Relaxed surfaces of Ag13I21Cu10Te3 (Pmm2)

Miller indices refer to the conventional cell with roughly a = 12.9 Å, b = 18.2 Å, c = 6.3 Å. A slab's termination, or an adsorbate's site, needn't be the most stable one. Unless it was free, the lattice is the bulk crystal's, which may come from another functional.

A (100) slab (13 Ag, 10 Cu, 21 I and 3 Te atoms), relaxed in r2SCAN+rVV10 with the first 16 atoms held:
47
Lattice="6.2056 0 0 0 17.6902 0 0 0 25.3772" pbc="T T F"
I 4.905 2.26 11.431
I 4.905 15.43 11.431
Ag 0.096 4.76 11.509
I 4.49 6.846 11.548
Cu 0.044 8.845 11.526
I 4.49 10.845 11.548
Ag 0.096 12.93 11.509
Ag 3.191 0 11.639
Te 1.444 8.845 13.562
I 1.201 0 13.666
Ag 3.158 2.099 13.699
I 1.78 4.588 13.744
I 1.78 13.102 13.744
Ag 3.158 15.591 13.699
Cu 3.001 6.925 13.76
Cu 3.001 10.765 13.76
I 4.703 2.31 7.037
I 4.703 15.381 7.037
I 4.619 6.814 7.251
I 4.619 10.876 7.251
Cu 5.768 8.845 8.232
Ag 5.059 0 8.628
Ag 5.166 4.501 8.767
Ag 5.166 13.189 8.767
I 1.745 0 9.17
Cu 3.405 2.176 9.261
I 1.828 4.412 9.299
Cu 3.056 6.759 9.313
Cu 3.056 10.931 9.313
I 1.828 13.279 9.299
Cu 3.405 15.514 9.261
Te 1.609 8.845 9.591
I 4.538 6.702 15.82
I 4.538 10.988 15.82
Ag 2.93 0 15.899
I 4.893 2.219 15.986
I 4.893 15.471 15.986
Ag 0.262 4.648 16.116
Ag 0.262 13.042 16.116
Te 1.152 8.845 16.412
Cu 2.218 6.657 16.872
Cu 2.218 11.033 16.872
Ag 2.372 2.481 17.266
Ag 2.372 15.209 17.266
I 1.489 0 18.338
I 1.657 4.83 18.545
I 1.657 12.86 18.545

A (010) slab (13 Ag, 10 Cu, 21 I and 3 Te atoms), relaxed in r2SCAN+rVV10 with the first 22 atoms held:
47
Lattice="6.2056 0 0 0 12.8997 0 0 0 29.9674" pbc="T T F"
I 4.978 0 11.615
Ag 3.158 2.17 11.559
Ag 3.158 10.729 11.559
I 4.905 4.438 11.72
I 4.905 8.461 11.72
I 1.931 6.45 13.843
I 1.78 2.125 14.048
I 1.78 10.774 14.048
Ag 6.111 0 14.201
Ag 0.096 4.36 14.22
Ag 0.096 8.54 14.22
I 4.49 4.321 16.306
Cu 2.96 6.45 16.3
I 4.49 8.578 16.306
I 4.538 0 16.421
Cu 3.001 2.11 16.385
Cu 3.001 10.79 16.385
Te 1.444 2.308 18.305
Cu 0.044 4.344 18.305
Te 1.448 6.45 18.305
Cu 0.044 8.556 18.305
Te 1.444 10.592 18.305
I 4.898 0 6.828
I 4.643 4.475 6.914
I 4.643 8.425 6.914
Ag 3.428 2.109 7.667
Ag 3.428 10.791 7.667
Cu 3.394 6.45 7.936
I 1.209 2.2 9.395
I 1.209 10.7 9.395
Ag 3.053 0 9.501
Ag 3.244 4.263 9.468
I 1.357 6.45 9.514
Ag 3.244 8.636 9.468
Cu 3.214 6.45 11.371
Ag 1.167 0 20.092
I 4.516 0 20.33
Cu 2.984 2.123 20.336
Cu 2.984 10.777 20.336
I 4.514 4.324 20.37
Cu 2.929 6.45 20.37
I 4.514 8.576 20.37
Ag 1.23 4.271 20.813
Ag 1.23 8.629 20.813
I 1.508 2.002 22.465
I 1.508 10.897 22.465
I 1.586 6.45 22.616

A (001) slab (26 Ag, 20 Cu, 42 I and 6 Te atoms), relaxed in r2SCAN+rVV10 with the first 32 atoms held:
94
Lattice="12.8997 0 0 0 17.6902 0 0 0 26.8111" pbc="T T F"
I 4.321 6.846 11.784
I 8.578 6.846 11.784
I 0 6.96 11.833
I 0 10.73 11.833
I 4.321 10.845 11.784
I 8.578 10.845 11.784
I 4.438 2.26 12.2
I 8.461 2.26 12.2
I 4.438 15.43 12.2
I 8.461 15.43 12.2
I 0 2.155 12.273
I 0 15.535 12.273
Ag 0 4.74 13.406
Ag 0 12.95 13.406
Cu 4.344 8.845 13.545
Cu 8.556 8.845 13.545
Ag 4.36 4.76 13.597
Ag 8.54 4.76 13.597
Ag 4.36 12.93 13.597
Ag 8.54 12.93 13.597
I 2.203 0 14.701
I 10.696 0 14.701
I 6.45 0 14.937
Te 2.308 8.845 14.945
Te 6.45 8.845 14.948
Te 10.592 8.845 14.945
I 2.125 4.588 15.28
I 10.774 4.588 15.28
I 2.125 13.102 15.28
I 10.774 13.102 15.28
I 6.45 4.383 15.431
I 6.45 13.307 15.431
Te 6.45 7.415 7.622
I 6.45 2.974 8.246
Te 2.023 8.873 8.343
Te 10.877 8.873 8.343
I 6.45 12.091 8.311
I 6.45 16.373 8.301
I 2.282 13.262 8.57
I 10.618 13.262 8.57
I 2.37 0.072 8.696
I 10.529 0.072 8.696
Ag 3.922 10.874 8.731
Ag 8.977 10.874 8.731
Ag 4.918 5.332 8.843
Ag 7.981 5.332 8.843
Cu 6.45 9.643 8.756
Cu 4.332 8.092 8.908
Cu 8.568 8.092 8.908
I 2.215 4.748 8.968
I 10.684 4.748 8.968
Ag 0 0.022 10.244
Ag 4.887 0.203 10.18
Ag 8.013 0.203 10.18
Cu 2.112 7.151 10.19
Cu 10.788 7.151 10.19
Cu 6.45 7.251 10.208
Ag 0 13.243 10.292
Ag 2.129 2.355 10.429
Ag 10.771 2.355 10.429
Ag 2.216 15.384 10.407
Ag 10.684 15.384 10.407
Cu 2.183 9.937 10.596
Cu 10.717 9.937 10.596
Cu 6.45 2.419 10.676
Cu 6.45 15.727 10.713
Cu 2.163 10.769 16.536
Cu 6.45 10.828 16.523
Cu 10.737 10.769 16.536
Cu 6.45 6.894 16.566
Cu 2.227 6.962 16.555
Cu 10.673 6.962 16.555
Ag 0 17.506 16.56
Ag 2.078 2.021 16.744
Ag 10.822 2.021 16.744
Ag 2.203 15.608 16.717
Ag 10.697 15.608 16.717
Ag 4.259 0.007 16.845
Ag 8.641 0.007 16.845
Cu 6.45 1.926 16.762
Cu 6.45 15.752 16.757
Ag 0 4.145 17.535
I 0 10.751 17.913
I 4.308 10.828 17.899
I 8.591 10.828 17.899
I 0 6.842 17.992
I 4.322 6.834 17.959
I 8.578 6.834 17.959
I 4.407 2.393 18.333
I 8.492 2.393 18.333
I 0 15.299 18.436
I 4.458 15.341 18.379
I 8.442 15.341 18.379
I 0 1.759 18.775
